Relaxed point defects in Nb5N6 (P63/mcm)

Each is one defect in a periodic cell, named by the atoms that it adds and removes. Nearby atoms may have rearranged, and its site needn't be the most stable one. Unless it was free, the lattice is the bulk crystal's, which may come from another functional.

One interstitial Si atom (N36Nb30Si), relaxed in r2SCAN with the lattice free:
67
Lattice="-7.8041 -4.5057 0 7.8041 -4.5057 0 0 0 10.458" pbc="T T T"
Nb 0.002 -6.008 0.005
Nb -5.201 -3.004 0.005
Nb 0.002 -3.004 0.005
Nb 5.205 -3.004 0.005
Nb -2.599 -1.502 0.005
Nb 2.603 -1.502 0.005
N 0.886 -7.481 1.297
N -1.713 -6.042 1.289
N 3.484 -6.031 1.264
N -4.372 -4.506 1.289
N 0.842 -4.506 1.264
N 6.039 -4.506 1.297
N -1.713 -2.971 1.289
N 3.484 -2.981 1.264
N 0.886 -1.531 1.297
Nb -0.848 -7.54 2.596
Nb -3.448 -5.976 2.609
Nb 1.762 -5.964 2.597
Nb -6.103 -4.506 2.596
Nb -0.902 -4.506 2.609
Nb 4.287 -4.506 2.597
Nb -3.448 -3.037 2.609
Nb 1.762 -3.048 2.597
Nb -0.848 -1.472 2.596
N 3.467 -6.001 3.894
N 0.877 -4.506 3.894
N 3.467 -3.011 3.894
N -1.706 -6.053 3.958
N -4.386 -4.506 3.958
N -1.706 -2.959 3.958
N 0.792 -7.643 4.097
N 6.226 -4.506 4.097
N 0.792 -1.369 4.097
Nb 0.002 -5.862 5.234
Nb 0.002 -3.15 5.234
Nb -5.074 -2.931 5.234
Nb 5.079 -2.931 5.234
Nb -2.726 -1.575 5.234
Nb 2.73 -1.575 5.234
Si 0.002 0 5.234
N -0.788 -7.643 6.372
N -6.221 -4.506 6.372
N -0.788 -1.369 6.372
N 1.71 -6.053 6.511
N 4.39 -4.506 6.511
N 1.71 -2.959 6.511
N -3.463 -6.001 6.575
N -0.873 -4.506 6.575
N -3.463 -3.011 6.575
Nb 0.852 -7.54 7.873
Nb -1.758 -5.964 7.872
Nb 3.452 -5.976 7.86
Nb -4.283 -4.506 7.872
Nb 0.906 -4.506 7.86
Nb 6.107 -4.506 7.873
Nb -1.758 -3.048 7.872
Nb 3.452 -3.037 7.86
Nb 0.852 -1.472 7.873
N -0.882 -7.481 9.172
N -3.48 -6.031 9.204
N 1.717 -6.042 9.18
N -6.035 -4.506 9.172
N -0.838 -4.506 9.204
N 4.376 -4.506 9.18
N -3.48 -2.981 9.204
N 1.717 -2.971 9.18
N -0.882 -1.531 9.172
